Relaxed point defects in LiInSe2 (I-42d)

Each is one defect in a periodic cell, named by the atoms that it adds and removes. Nearby atoms may have rearranged, and its site needn't be the most stable one. Unless it was free, the lattice is the bulk crystal's, which may come from another functional.

One Se vacancy (In12Li12Se23, charge +2), relaxed in r2SCAN:
47
Lattice="2.9953 -8.9859 -5.8681 2.9953 8.9859 -5.8681 8.9859 -2.9953 5.8681" pbc="T T T"
Li 5.932 -3.013 -8.941
Li 5.771 3.201 -8.596
In 9.357 -0.542 -8.348
Se 4.397 -4.376 -7.383
Se 4.505 1.482 -7.356
Se 7.397 -1.69 -7.277
In 6.348 -5.504 -6.296
In 5.944 5.936 -5.875
In 5.99 0.018 -5.832
Li 9.007 -3.045 -5.734
Se 13.489 -4.471 -4.414
Se 4.433 -1.465 -4.398
Se 10.462 -1.464 -4.393
Se 7.6 1.463 -4.429
Se 4.453 4.436 -4.408
Se 7.5 -4.524 -4.291
Li 2.959 0.024 -2.959
In 6.093 2.984 -3.012
Li 9.002 -6.095 -2.936
In 11.934 -3.02 -2.93
In 5.939 -2.92 -2.903
Li 9.004 -0.011 -2.898
Se 10.453 -10.466 -1.495
Se 4.508 -4.534 -1.463
Se 10.411 -4.539 -1.501
Se 1.532 -1.44 -1.455
Se 7.456 -1.419 -1.451
Se 4.492 1.511 -1.517
Se 10.502 1.478 -1.475
Se 7.46 4.559 -1.465
Se 7.471 -7.512 -1.437
Li 11.731 5.796 -0.244
Li 5.985 -5.986 -0.004
Li 11.944 -5.878 -0.009
In 8.952 -2.99 -0.017
Li 11.977 -0.026 -0.046
Li 5.997 0.079 -0.005
In 8.986 3.001 -0.03
In 9.059 -8.954 0.094
Se 7.449 -4.51 1.448
Se 4.556 -1.527 1.404
Se 10.53 -1.509 1.428
Se 7.458 1.51 1.442
Se 10.578 -7.411 1.467
In 8.983 -0.032 2.848
In 8.983 -5.959 2.938
Li 6.027 -3.046 2.911

One Se vacancy (In12Li12Se23, charge -2), relaxed in r2SCAN:
47
Lattice="2.9953 -8.9859 -5.8681 2.9953 8.9859 -5.8681 8.9859 -2.9953 5.8681" pbc="T T T"
In 8.46 0.398 -8.886
Li 6.08 -2.945 -8.82
Li 6.163 2.844 -8.78
Se 4.462 -4.287 -7.485
Se 4.578 1.463 -7.306
Se 7.545 -1.657 -7.206
Li 3.202 -8.758 -5.878
Li 3.06 2.981 -5.884
In 5.336 -6.382 -5.815
Li 8.917 -3.198 -5.763
In 6.047 -0.155 -5.821
Se 7.287 -4.718 -4.484
Se 13.619 -4.391 -4.485
Se 10.493 -1.547 -4.398
Se 7.545 1.469 -4.403
Se 4.512 4.485 -4.428
Se 4.42 -1.528 -4.335
Li 8.888 -5.992 -2.981
In 6.025 -3.104 -2.986
In 12.042 -3.016 -2.929
Li 9.009 -0.027 -2.948
Li 3.045 0.072 -2.917
In 5.986 2.946 -2.904
Se 10.551 -10.466 -1.507
Se 7.534 -7.483 -1.452
Se 10.478 -4.529 -1.496
Se 7.465 -1.49 -1.493
Se 4.462 1.523 -1.454
Se 10.54 1.473 -1.488
Se 7.537 4.556 -1.515
Se 4.531 -4.564 -1.416
Se 1.569 -1.446 -1.442
Li 5.874 -0.025 -0.053
In 8.998 -8.971 -0.023
Li 6.093 -6.043 0.012
Li 11.989 -6.006 -0.029
In 9.006 -2.969 -0.019
In 9.049 3.058 -0.043
In 3.107 -2.958 0.069
Se 7.438 1.558 1.336
Se 10.621 -7.57 1.527
Se 7.522 -4.484 1.5
Se 10.507 -1.447 1.452
Se 4.4 -1.343 1.551
In 9.096 -5.987 2.944
Li 5.966 -2.87 2.88
In 8.976 0.16 2.887

One Se vacancy (In12Li12Se23, charge -1, atomic moments summing to 0.6 μB), relaxed in r2SCAN:
47
Lattice="2.9953 -8.9859 -5.8681 2.9953 8.9859 -5.8681 8.9859 -2.9953 5.8681" pbc="T T T"
Li 6.027 -3.022 -8.729
Li 5.954 3.065 -8.74
Se 7.526 -1.482 -7.379
Se 4.525 1.525 -7.351
Se 4.527 -4.496 -7.3
Li 3.035 -3.012 -5.915
Li 8.937 -3.025 -5.908
In 6.034 -0.054 -5.881
Li 3.022 2.992 -5.875
In 5.689 -6.349 -5.598
Se 7.454 -4.565 -4.477
Se 13.542 -4.502 -4.387
Se 4.466 -1.507 -4.4
Se 10.453 -1.505 -4.434
Se 7.518 1.509 -4.407
Se 4.483 4.482 -4.401
In 5.713 -8.633 -3.202
Li 8.969 -5.951 -2.972
In 6.047 -3.035 -2.989
In 11.987 -2.981 -2.952
Li 8.991 0.003 -2.964
Li 3.049 0.022 -2.932
In 5.953 2.949 -2.882
Se 10.521 -10.502 -1.452
Se 7.504 -7.427 -1.514
Se 4.532 -4.537 -1.472
Se 10.504 -4.524 -1.48
Se 1.554 -1.467 -1.453
Se 7.506 -1.471 -1.49
Se 10.507 1.465 -1.479
Se 7.51 4.523 -1.484
Se 4.486 1.442 -1.419
In 8.95 -8.952 -0.058
Li 11.962 5.935 -0.053
Li 6.043 -6.015 -0.004
In 9.005 -2.986 -0.01
Li 5.972 -0.047 -0.022
In 8.993 2.999 -0.008
In 3.072 -2.993 0.052
Se 7.46 1.491 1.442
Se 10.539 -7.495 1.451
Se 7.474 -4.473 1.485
Se 10.531 -1.491 1.468
Se 4.48 -1.43 1.512
In 9.023 -5.979 2.938
Li 5.977 -2.937 2.932
In 9.024 0.058 2.95

One Li vacancy (In12Li11Se24, charge -1), relaxed in r2SCAN:
47
Lattice="2.9953 -8.9859 -5.8681 2.9953 8.9859 -5.8681 8.9859 -2.9953 5.8681" pbc="T T T"
Li 5.966 -2.95 -8.867
Se 4.512 -4.445 -7.359
Se 7.487 -1.526 -7.348
Se 4.487 1.53 -7.342
In 5.949 -6.015 -5.853
Li 8.991 -2.988 -5.882
In 5.982 -0.002 -5.877
Se 4.428 -7.579 -4.499
Se 13.554 -4.407 -4.489
Se 7.514 -4.494 -4.416
Se 4.448 -1.495 -4.389
Se 10.446 -1.495 -4.399
Se 7.517 1.496 -4.401
Se 4.47 4.487 -4.407
In 5.972 -8.955 -2.977
Li 3.028 -6.051 -3
In 12.01 -3.028 -2.976
Li 8.981 -5.996 -2.942
In 5.987 -3.007 -2.933
Li 2.936 -0.032 -2.882
Li 8.988 -0.003 -2.937
In 5.988 3 -2.919
Se 7.489 -7.46 -1.471
Se 4.484 -4.543 -1.479
Se 10.485 -4.528 -1.476
Se 7.487 -1.469 -1.462
Se 4.488 1.461 -1.465
Se 10.476 1.46 -1.472
Se 7.499 4.518 -1.459
Se 10.564 -10.552 -1.375
Se 1.427 -1.436 -1.372
In 9.008 -9.017 -0.029
Li 6 -5.991 0.001
Li 11.984 -6.007 -0.01
In 2.984 -2.971 -0.027
In 8.994 -3.002 0.012
Li 5.98 -0.004 0.011
Li 11.972 -0.001 -0.005
In 9.028 3.013 0.039
Se 10.517 -7.491 1.467
Se 7.47 -4.505 1.48
Se 4.543 -1.522 1.488
Se 10.512 -1.491 1.478
Se 7.463 1.495 1.47
In 9.036 -5.978 2.978
Li 6.044 -2.974 2.989
In 8.948 -0.023 2.98

One In vacancy (In11Li12Se24, charge -3), loosely relaxed in r2SCAN:
47
Lattice="2.9953 -8.9859 -5.8681 2.9953 8.9859 -5.8681 8.9859 -2.9953 5.8681" pbc="T T T"
Li 5.991 -0.004 -11.698
Li 6.104 -2.903 -8.715
In 8.906 -0.139 -8.722
Li 5.907 2.903 -8.722
Se 4.491 -4.457 -7.327
Se 7.411 -1.418 -7.233
Se 4.547 1.485 -7.223
Li 8.863 -2.94 -5.954
In 6.017 -6.006 -5.865
In 11.928 0.008 -5.861
Li 3.085 2.958 -5.916
In 6.009 5.932 -5.853
Li 3.037 -2.898 -5.809
Li 8.948 2.884 -5.814
Se 4.531 -1.437 -4.505
Se 7.458 1.424 -4.504
Se 4.489 -7.498 -4.4
Se 7.502 -4.491 -4.382
Se 13.498 -4.469 -4.355
Se 10.422 -1.516 -4.427
Se 4.466 4.501 -4.353
Li 8.989 -5.976 -2.962
In 5.836 -2.931 -3.031
Li 3.083 -0.115 -3.012
Li 8.906 0.08 -3.026
In 6.136 2.908 -3.044
In 11.993 2.97 -2.92
Li 8.959 5.983 -2.945
In 12.051 -2.826 -2.831
Se 10.476 -10.513 -1.465
Se 7.515 -7.467 -1.531
Se 4.512 -4.565 -1.453
Se 10.48 -4.512 -1.504
Se 7.479 -1.495 -1.498
Se 4.498 1.488 -1.508
Se 1.504 -1.479 -1.447
Se 10.477 1.464 -1.441
Se 7.467 4.547 -1.442
Li 5.991 0.004 -0.07
In 8.976 -3.003 -0.035
In 9.007 3.059 0.007
Se 10.52 -7.492 1.447
Se 4.549 -1.486 1.424
Se 7.473 1.492 1.445
Se 7.464 -4.514 1.472
Se 10.507 -1.513 1.468
In 9.006 0.001 2.938

One In vacancy (In11Li12Se24, charge -2, atomic moments summing to 0.6 μB), loosely relaxed in r2SCAN:
47
Lattice="2.9953 -8.9859 -5.8681 2.9953 8.9859 -5.8681 8.9859 -2.9953 5.8681" pbc="T T T"
Li 5.978 2.937 -8.767
Li 6.044 -2.926 -8.749
In 8.897 -0.083 -8.739
Se 4.495 -4.454 -7.33
Se 7.349 -1.403 -7.268
Se 4.611 1.467 -7.288
Li 3.005 -8.988 -5.859
In 6.023 -5.989 -5.867
Li 8.865 -2.91 -5.911
In 11.958 0.014 -5.864
Li 3.088 2.923 -5.877
In 5.996 5.951 -5.856
Li 3.069 -2.899 -5.823
Li 8.91 2.877 -5.822
Se 4.582 -1.419 -4.487
Se 7.373 1.403 -4.496
Se 4.482 -7.485 -4.419
Se 7.51 -4.48 -4.38
Se 13.509 -4.483 -4.395
Se 10.445 -1.497 -4.401
Se 4.46 4.505 -4.36
Li 8.986 -5.979 -2.95
In 5.878 -2.938 -2.996
Li 3.098 -0.078 -2.998
Li 8.879 0.053 -3.018
In 6.103 2.94 -3.004
In 12.058 -2.896 -2.868
In 11.995 2.971 -2.924
Li 8.967 5.976 -2.944
Se 10.479 -10.515 -1.471
Se 7.496 -7.466 -1.504
Se 4.505 -4.546 -1.452
Se 10.496 -4.518 -1.492
Se 1.514 -1.473 -1.469
Se 7.48 -1.489 -1.472
Se 10.48 1.437 -1.464
Se 4.502 1.49 -1.488
Se 7.462 4.557 -1.434
In 8.974 -3.016 -0.023
Li 5.976 -0.003 -0.036
In 8.996 3.024 -0.006
Se 10.54 -7.486 1.457
Se 7.451 -4.535 1.464
Se 4.518 -1.489 1.46
Se 10.513 -1.526 1.472
Se 7.466 1.489 1.452
In 9.006 0 2.936

One interstitial Se atom (In12Li12Se25, charge -2), loosely relaxed in r2SCAN:
49
Lattice="2.9953 -8.9859 -5.8681 2.9953 8.9859 -5.8681 8.9859 -2.9953 5.8681" pbc="T T T"
Li 5.998 -2.97 -8.858
Li 5.85 2.947 -8.893
Se 4.567 -4.527 -7.454
Se 7.468 -1.508 -7.357
Se 4.409 1.585 -7.294
In 6.002 -6.124 -6.016
Li 8.981 -2.973 -5.867
In 5.942 0.016 -5.874
Li 8.955 3.034 -5.826
In 5.988 5.849 -5.844
Se 7.428 -4.54 -4.564
Se 4.338 -1.616 -4.639
Se 4.435 -7.517 -4.464
Se 13.542 -4.426 -4.451
Se 10.439 -1.418 -4.388
Se 7.517 1.459 -4.374
Se 4.419 4.393 -4.374
Se 10.306 -6.978 -3.921
In 5.761 -3.188 -3.147
In 5.989 -9.011 -2.997
In 11.993 -2.966 -2.976
In 6.004 2.972 -2.89
Li 8.677 -5.627 -2.71
Li 3.492 -0.319 -2.684
Li 8.917 -0.019 -2.702
Se 7.182 -1.754 -1.711
Se 10.653 1.806 -1.631
Se 10.473 -10.456 -1.541
Se 7.384 -7.445 -1.457
Se 4.364 -4.714 -1.522
Se 10.43 -4.34 -1.46
Se 7.501 4.546 -1.468
Se 1.682 -1.466 -1.412
Se 4.753 1.355 -1.312
Li 11.918 -6.045 -0.32
In 8.976 -8.95 -0.052
In 9.167 -2.692 0.098
Se 8.976 -0.071 0.091
In 8.915 2.933 0.086
Li 11.644 -0.152 0.177
Li 6.407 0.059 0.218
Se 10.559 -7.416 1.328
Se 7.517 -4.338 1.328
Se 4.54 -1.531 1.435
Se 10.861 -1.929 2.046
In 9.051 -0.027 2.73
In 9.126 -5.741 2.778
Li 6.019 -3.014 2.912
Li 8.995 -2.992 5.734

One interstitial Se atom (In12Li12Se25, charge -1, atomic moments summing to 0.7 μB), relaxed in r2SCAN:
49
Lattice="2.9953 -8.9859 -5.8681 2.9953 8.9859 -5.8681 8.9859 -2.9953 5.8681" pbc="T T T"
Li 5.98 -2.966 -8.853
Se 4.492 -4.487 -7.451
Se 7.503 -1.54 -7.368
Se 4.599 1.526 -7.417
Li 3.301 3.287 -6.201
In 5.959 -6.009 -5.956
In 6.01 -0.019 -5.876
Li 8.849 2.935 -5.92
Li 8.984 -2.957 -5.847
In 11.872 0.087 -5.842
In 6.074 5.891 -5.78
Se 4.393 -1.566 -4.56
Se 4.429 -7.492 -4.48
Se 7.464 -4.489 -4.476
Se 13.51 -4.42 -4.426
Se 7.532 1.441 -4.36
Se 10.384 -1.426 -4.326
Se 4.493 4.448 -4.326
Li 2.937 -5.953 -3.091
In 5.971 -8.975 -2.991
In 5.875 -3.049 -3.023
Li 8.877 -5.871 -2.894
In 11.96 -2.954 -2.935
In 6.043 2.973 -2.886
Li 3.328 -0.216 -2.754
Li 8.989 0.012 -2.725
Se 7.277 -1.495 -1.57
Se 10.531 1.774 -1.628
Se 7.388 -7.4 -1.494
Se 4.418 -4.615 -1.542
Se 10.423 -4.441 -1.476
Se 7.485 4.585 -1.456
Se 10.371 -10.373 -1.438
Se 4.585 1.444 -1.401
Se 1.618 -1.54 -1.328
Li 11.911 -6.041 -0.168
In 8.94 -2.864 -0.005
In 8.957 3.028 0.028
Li 6.06 0.029 0.075
Se 10.069 -0.464 0.275
Se 7.255 -4.458 1.265
Se 10.444 -7.364 1.424
Se 4.574 -1.49 1.494
Se 7.351 1.663 1.553
Se 10.1 -2.45 2.445
In 8.987 -5.651 2.782
In 8.999 -0.038 2.77
Li 6.031 -2.977 2.953
Li 8.95 -2.943 5.721

One interstitial In atom (In13Li12Se24, charge +3), loosely relaxed in r2SCAN:
49
Lattice="2.9953 -8.9859 -5.8681 2.9953 8.9859 -5.8681 8.9859 -2.9953 5.8681" pbc="T T T"
Li 6.012 -2.985 -8.784
In 8.978 -0.022 -8.779
Li 6.04 2.936 -8.74
Se 4.584 -4.448 -7.288
Se 7.45 -1.515 -7.327
Se 4.47 1.588 -7.291
Li 3.025 -3.046 -5.882
Li 8.926 -2.913 -5.875
In 5.988 0.033 -5.888
Li 8.996 2.9 -5.918
Li 3.023 -8.942 -5.818
In 6.044 -6.042 -5.829
In 11.942 -0.029 -5.848
Li 3.158 3.081 -5.832
Se 4.487 -7.484 -4.378
Se 7.536 -4.449 -4.415
Se 10.442 -1.535 -4.391
Se 4.375 -1.444 -4.448
Se 7.488 1.546 -4.424
Se 4.462 4.566 -4.367
Se 13.599 -4.396 -4.299
Li 8.971 0.027 -3.193
In 5.75 -3.134 -3.146
Li 8.854 -5.959 -2.92
In 11.996 -2.931 -2.881
In 5.994 3.049 -2.95
Li 3.083 -0.037 -2.844
Se 7.521 -7.48 -1.478
Se 10.553 -4.66 -1.543
Se 7.521 -1.611 -1.485
Se 4.519 1.491 -1.499
Se 7.422 4.667 -1.49
Se 10.432 -10.604 -1.418
Se 4.51 -4.531 -1.42
Se 1.49 -1.434 -1.444
Se 10.417 1.623 -1.449
In 8.974 -0.011 -0.153
In 8.925 -3.381 -0.072
In 3.011 -2.97 0.024
Li 5.799 -0.034 -0.021
In 9.022 3.402 0.002
Se 10.616 -7.597 1.444
Se 10.352 -1.528 1.414
Se 7.612 1.495 1.429
Se 7.418 -4.655 1.524
Se 4.536 -1.502 1.493
In 9.244 -5.959 2.797
Li 5.997 -2.994 2.879
In 8.987 -0.018 3.265

One interstitial In atom (In13Li12Se24, charge +1), relaxed in r2SCAN:
49
Lattice="2.9953 -8.9859 -5.8681 2.9953 8.9859 -5.8681 8.9859 -2.9953 5.8681" pbc="T T T"
Li 6.004 -2.802 -8.533
Se 4.639 1.455 -7.44
Se 7.615 -1.521 -7.252
Se 4.32 -4.582 -7.219
Li 3.176 2.862 -6.134
In 5.976 -6.06 -5.853
Li 9 -3.017 -5.791
In 6.056 -0.016 -5.843
In 11.894 -0.007 -5.822
Se 4.614 4.489 -4.474
Se 4.455 -7.57 -4.414
Se 7.507 -4.525 -4.44
Se 13.442 -4.471 -4.412
Se 4.455 -1.491 -4.449
Se 7.578 1.489 -4.396
Se 10.388 -1.492 -4.335
In 6.033 -9.002 -2.953
Li 3.037 -5.993 -3.028
In 5.981 -3.007 -2.997
Li 2.975 -0.026 -2.996
Li 8.922 5.937 -3.016
Li 8.946 -5.977 -2.94
In 11.942 -2.974 -2.911
Li 8.959 -0.011 -2.897
In 6.014 2.927 -2.946
Se 7.496 -7.449 -1.481
Se 4.492 -4.547 -1.543
Se 10.458 -4.542 -1.488
Se 1.482 -1.451 -1.522
Se 7.439 -1.468 -1.506
Se 4.443 1.445 -1.537
Se 10.464 1.519 -1.531
Se 7.398 4.584 -1.516
Se 10.303 -10.667 -1.38
Li 5.959 -6.008 -0.061
In 8.886 -3.051 -0.071
In 3.072 -2.93 -0.122
Li 5.942 0.006 -0.07
In 8.836 3.062 -0.075
Li 11.915 -5.945 0.02
Li 11.982 5.939 -0.012
Se 10.514 -7.511 1.432
Se 7.384 -4.53 1.424
Se 4.561 -1.489 1.422
Se 7.338 1.491 1.447
Se 10.378 -1.58 1.479
In 10.805 1.416 1.524
In 8.993 -5.972 2.846
In 8.706 -0.164 3.017

One interstitial In atom (In13Li12Se24, charge +2, atomic moments summing to 0.7 μB), relaxed in r2SCAN:
49
Lattice="2.9953 -8.9859 -5.8681 2.9953 8.9859 -5.8681 8.9859 -2.9953 5.8681" pbc="T T T"
Li 6.1 -2.775 -8.55
Se 4.678 1.402 -7.472
Se 4.389 -4.577 -7.379
Se 7.657 -1.497 -7.238
Li 3.218 2.807 -6.173
In 5.994 -6.065 -5.872
Li 8.984 -3.012 -5.764
In 6.073 -0.035 -5.824
In 11.867 0.001 -5.798
Li 2.993 8.915 -5.846
Se 4.453 -1.511 -4.46
Se 4.526 4.496 -4.478
Se 4.442 -7.535 -4.433
Se 13.438 -4.597 -4.429
Se 7.484 -4.525 -4.434
Se 7.572 1.515 -4.389
Se 10.411 -1.527 -4.307
In 6.031 -8.95 -2.952
Li 3.04 -5.984 -3.021
In 5.957 -3.017 -2.978
Li 2.987 -0.012 -3.029
Li 8.918 5.944 -3.023
Li 8.956 -5.972 -2.948
In 11.958 -3.03 -2.892
Li 8.954 -0.026 -2.893
In 5.962 2.899 -2.949
Se 7.332 4.611 -1.559
Se 7.509 -7.429 -1.474
Se 4.464 -4.541 -1.505
Se 10.455 -4.549 -1.458
Se 7.425 -1.463 -1.504
Se 1.474 -1.406 -1.53
Se 4.445 1.408 -1.523
Se 10.463 1.524 -1.45
Se 10.281 -10.689 -1.339
In 8.894 -3.019 -0.08
In 3.048 -2.888 -0.135
In 8.747 3.09 -0.136
Li 5.975 -5.98 -0.049
Li 11.938 -5.981 -0.009
Li 5.946 -0.015 -0.043
Se 10.512 -7.518 1.444
Se 7.423 -4.503 1.446
Se 4.529 -1.49 1.44
Se 10.404 -1.462 1.468
In 10.807 1.423 1.483
Se 7.39 1.477 1.456
In 9.018 -5.963 2.862
In 8.666 -0.201 3.058

Se in place of one Li atom (In12Li11Se25, charge +1), loosely relaxed in r2SCAN:
48
Lattice="2.9953 -8.9859 -5.8681 2.9953 8.9859 -5.8681 8.9859 -2.9953 5.8681" pbc="T T T"
Li 6.117 -3.004 -8.758
Se 4.544 -4.412 -7.318
Se 7.516 -1.482 -7.333
Se 4.552 1.567 -7.342
Li 3.022 -2.977 -5.861
Li 8.983 -2.972 -5.907
Li 3.012 2.972 -5.881
Li 8.954 3.015 -5.87
In 6.044 -5.946 -5.799
In 5.988 -0.013 -5.842
In 6.063 5.944 -5.745
Se 4.506 -7.46 -4.434
Se 13.365 -4.648 -4.373
Se 7.578 -4.415 -4.383
Se 4.445 -1.483 -4.36
Se 10.454 -1.491 -4.44
Se 7.525 1.505 -4.4
Se 4.436 4.465 -4.401
Li 3.081 -6.012 -2.957
Li 8.965 -0.024 -2.967
In 11.935 2.91 -2.979
Li 8.945 5.867 -2.991
In 5.992 -8.889 -2.925
Li 9.006 -5.944 -2.939
In 6.016 -2.966 -2.91
In 11.958 -2.876 -2.877
Li 3.035 0.072 -2.899
In 5.958 2.951 -2.934
Se 10.283 -10.382 -1.658
Se 7.5 -7.362 -1.455
Se 4.488 -4.495 -1.465
Se 10.534 -4.509 -1.472
Se 1.528 -1.574 -1.493
Se 10.471 1.397 -1.476
Se 7.451 4.512 -1.483
Se 7.514 -1.441 -1.439
Se 4.504 1.467 -1.409
Se 11.378 5.474 -0.498
In 8.837 2.853 -0.096
In 8.947 -8.88 0.042
In 9.008 -2.993 -0.003
Li 5.97 -0.054 0.014
Se 7.483 -4.515 1.445
Se 10.575 -7.502 1.476
Se 4.53 -1.489 1.531
Se 10.556 -1.51 1.479
Se 7.41 1.434 1.508
In 9.101 0.056 2.92

Se in place of one Li atom (In12Li11Se25, charge -1), loosely relaxed in r2SCAN:
48
Lattice="2.9953 -8.9859 -5.8681 2.9953 8.9859 -5.8681 8.9859 -2.9953 5.8681" pbc="T T T"
Li 5.932 -2.932 -8.828
Se 7.474 -1.496 -7.375
Se 4.461 1.585 -7.354
Se 4.449 -4.403 -7.325
Li 8.967 -2.951 -5.911
In 5.975 0.036 -5.924
Li 3.014 3.079 -5.89
In 5.91 -5.956 -5.827
In 11.915 0.029 -5.839
Li 9.041 2.882 -5.85
In 6.401 5.724 -5.551
Se 4.374 -7.487 -4.458
Se 7.509 -4.434 -4.447
Se 13.463 -4.397 -4.396
Se 10.373 -1.485 -4.377
Se 4.455 -1.427 -4.446
Se 7.489 1.506 -4.387
Se 4.519 4.47 -4.302
In 5.913 -8.895 -2.977
Li 2.901 -5.891 -3.005
In 5.962 -2.963 -2.959
Li 8.925 -5.925 -2.923
In 11.922 -2.99 -2.907
Li 2.82 0.025 -2.883
Li 8.954 0.027 -2.924
In 11.678 3.215 -2.89
In 5.963 2.91 -2.815
Li 9.035 6.036 -2.72
Se 2.448 -2.283 -1.795
Se 7.471 -7.444 -1.497
Se 4.674 -4.716 -1.514
Se 7.41 -1.387 -1.486
Se 10.391 -4.476 -1.415
Se 4.393 1.429 -1.403
Se 10.399 1.503 -1.417
Se 7.464 4.486 -1.406
Se 10.531 -10.488 -1.284
Li 11.887 -5.968 0.048
In 8.882 -2.918 0.012
Li 5.924 0.001 0.04
In 8.952 3.003 0.143
Se 7.196 -4.37 1.358
Se 10.456 -1.402 1.421
Se 10.274 -7.338 1.519
Se 7.375 1.496 1.542
Se 4.638 -1.464 1.672
In 8.918 -0.008 3.01
Se 9.571 -3.805 4.454

Li in place of one Se atom (In12Li13Se23, charge +3), loosely relaxed in r2SCAN:
48
Lattice="2.9953 -8.9859 -5.8681 2.9953 8.9859 -5.8681 8.9859 -2.9953 5.8681" pbc="T T T"
Li 5.905 -3.131 -9.001
Li 5.985 -0.113 -8.844
Li 5.725 3.34 -8.477
In 9.515 -0.512 -8.318
Se 4.403 -4.369 -7.381
Se 7.399 -1.579 -7.369
Se 4.57 1.392 -7.437
In 6.332 -5.502 -6.281
In 5.969 5.971 -5.86
Li 9.004 -3.027 -5.77
In 6.011 0.025 -5.687
Se 4.476 4.42 -4.452
Se 13.45 -4.455 -4.43
Se 4.428 -1.464 -4.361
Se 10.45 -1.399 -4.446
Se 7.63 1.507 -4.393
Se 7.513 -4.475 -4.313
Li 8.995 -6.069 -2.974
In 11.787 -3.029 -2.977
In 6.091 3.023 -2.99
In 5.963 -2.909 -2.875
Li 9.028 0.014 -2.882
Li 2.972 0.062 -2.934
Se 10.425 -10.41 -1.543
Se 10.379 -4.541 -1.489
Se 7.475 -1.385 -1.451
Se 4.506 1.535 -1.505
Se 10.572 1.489 -1.497
Se 7.496 4.591 -1.47
Se 7.521 -7.447 -1.401
Se 4.546 -4.507 -1.421
Se 1.558 -1.407 -1.437
Li 11.572 5.697 -0.46
Li 12.018 -0.055 -0.083
In 8.975 2.941 -0.104
Li 6.01 -5.962 0.014
Li 11.98 -5.838 -0.04
In 8.945 -2.955 -0.004
Li 6.009 0.103 -0.009
In 9.128 -8.891 0.109
Se 4.603 -1.518 1.404
Se 10.563 -1.499 1.412
Se 7.48 1.528 1.436
Se 10.653 -7.37 1.472
Se 7.476 -4.496 1.463
In 9.02 -0.018 2.827
In 9.047 -5.922 2.921
Li 6.042 -3.035 2.883

Li in place of one Se atom (In12Li13Se23, charge -1), relaxed in r2SCAN:
48
Lattice="2.9953 -8.9859 -5.8681 2.9953 8.9859 -5.8681 8.9859 -2.9953 5.8681" pbc="T T T"
Li 6.066 -3.064 -8.835
Li 6.117 -0.152 -8.676
Se 4.448 -4.301 -7.478
Se 4.62 1.401 -7.356
Se 7.475 -1.609 -7.228
Li 3.093 2.991 -5.906
In 5.321 -6.405 -5.847
Li 8.861 -3.197 -5.805
In 6.056 -0.161 -5.659
Se 7.263 -4.722 -4.505
Se 13.6 -4.347 -4.495
Se 10.457 -1.499 -4.455
Se 4.545 4.496 -4.451
Se 7.566 1.505 -4.376
Se 4.394 -1.542 -4.288
In 5.745 -8.507 -3.078
Li 8.924 -5.943 -3.033
In 6.045 -3.115 -2.971
In 11.924 -2.994 -2.969
Li 9.03 0.001 -2.939
Li 3.04 0.105 -2.911
In 5.99 2.98 -2.884
Li 3.098 -5.943 -2.82
Se 10.532 -10.441 -1.564
Se 10.47 -4.524 -1.497
Se 7.495 -1.479 -1.522
Se 1.588 -1.429 -1.451
Se 4.477 1.539 -1.459
Se 10.577 1.488 -1.493
Se 7.547 4.595 -1.513
Se 7.607 -7.39 -1.433
Se 4.562 -4.529 -1.36
Li 0.147 0.208 -0.175
Li 5.93 -0.002 -0.106
In 9.036 3.039 -0.095
In 9.037 -8.959 -0.039
Li 6.107 -6.017 0.037
Li 12.002 -5.987 -0.047
In 9.005 -2.949 -0.02
In 3.124 -2.902 0.083
Se 7.446 1.577 1.315
Se 10.535 -1.434 1.426
Se 10.626 -7.538 1.507
Se 7.53 -4.462 1.502
Se 4.494 -1.316 1.538
In 8.993 0.167 2.846
In 9.11 -5.958 2.928
Li 5.988 -2.881 2.869

In in place of one Se atom (In13Li12Se23, charge +1), relaxed in r2SCAN:
48
Lattice="2.9953 -8.9859 -5.8681 2.9953 8.9859 -5.8681 8.9859 -2.9953 5.8681" pbc="T T T"
In 6.054 0.899 -9.885
Li 6.045 -3.111 -8.623
Li 5.489 3.549 -8.257
Se 7.528 -1.101 -7.77
Se 4.377 1.493 -7.363
Se 4.676 -4.759 -7.041
Li 8.887 -2.859 -6.14
Li 3.163 -3.078 -5.859
In 11.925 0.02 -5.873
In 6.088 0.055 -5.932
In 6.196 -6.362 -5.504
Se 7.674 -4.43 -4.462
Se 4.602 -1.493 -4.481
Se 10.361 -1.505 -4.476
Se 7.567 1.555 -4.445
Se 4.491 4.495 -4.399
Se 13.368 -4.654 -4.261
In 6.24 -8.448 -3.372
In 6.125 -2.979 -2.985
Li 9.005 0.047 -2.969
Li 9.064 -5.928 -2.909
In 11.746 -3.045 -2.932
Li 3.106 -0.062 -2.947
In 5.979 2.949 -2.923
Li 8.936 6.045 -2.857
Se 4.566 -4.468 -1.485
Se 7.613 -1.47 -1.487
Se 10.497 1.48 -1.462
Se 10.486 -10.532 -1.369
Se 7.561 -7.315 -1.42
Se 1.531 -1.464 -1.448
Se 4.619 1.334 -1.449
Se 7.484 4.481 -1.443
Se 10.511 -4.594 -1.332
Li 11.3 5.233 -0.553
Li 6.024 -5.898 0.018
Li 6.128 -0.098 -0.001
In 8.846 2.843 0.025
In 3.067 -2.958 0.059
In 9.012 -2.987 0.062
Li 11.927 0.036 0.063
Se 10.513 -7.468 1.446
Se 4.604 -1.469 1.475
Se 10.593 -1.538 1.521
Se 7.435 -4.415 1.55
Se 7.484 1.366 1.624
In 8.987 -5.967 2.904
In 9.129 -0.078 3.076
